Relaxed structures from a DFT study of gaseous Cu(acac)(SMe2); name: (acetylacetonato)(dimethyl sulfide)copper

They can include metastable forms and fragments. An ion may have rearranged or come apart. Learned potentials proposed many of the starting structures.

The neutral form of Cu(acac)(SMe2) (7 C, 1 Cu, 13 H, 2 O and 1 S atoms, singlet), relaxed in ωB97X-D3(BJ):
24
pbc="F F F"
Cu -0.882 -0.056 0.29
C 2.43 -2.681 -0.125
C 1.418 -1.589 -0.415
O 0.538 -1.42 0.481
C 1.536 -0.871 -1.625
C 0.696 0.172 -2.072
C 0.998 0.814 -3.412
O -0.308 0.647 -1.462
H 2.935 -2.456 0.827
H 1.895 -3.635 0.009
H 3.18 -2.793 -0.919
H 2.359 -1.154 -2.283
H 1.154 1.894 -3.264
H 0.12 0.699 -4.067
H 1.879 0.382 -3.906
C -2.623 2.308 1.544
S -2.477 0.518 1.644
C -1.818 0.345 3.308
H -3.357 2.669 2.279
H -2.971 2.545 0.53
H -1.649 2.788 1.71
H -2.552 0.702 4.045
H -1.628 -0.725 3.468
H -0.873 0.896 3.413

The cation of Cu(acac)(SMe2) (7 C, 1 Cu, 13 H, 2 O and 1 S atoms, charge +1, doublet), relaxed in ωB97X-D3(BJ):
24
pbc="F F F"
Cu 0.775 0.892 -0.723
C -1.516 -1.78 1.454
C -0.467 -1.267 0.51
O -0.438 0.02 0.398
C 0.378 -2.156 -0.165
C 1.389 -1.778 -1.064
C 2.246 -2.806 -1.738
O 1.655 -0.558 -1.374
H -2.505 -1.437 1.113
H -1.344 -1.35 2.453
H -1.511 -2.875 1.521
H 0.243 -3.22 0.023
H 2.156 -2.688 -2.829
H 3.299 -2.619 -1.477
H 1.97 -3.827 -1.452
C -1.599 2.954 -0.688
S 0.172 3.035 -0.384
C 0.217 3.131 1.411
H -1.746 2.844 -1.77
H -2.05 3.9 -0.358
H -2.038 2.103 -0.151
H -0.251 4.076 1.719
H -0.308 2.272 1.851
H 1.272 3.134 1.717
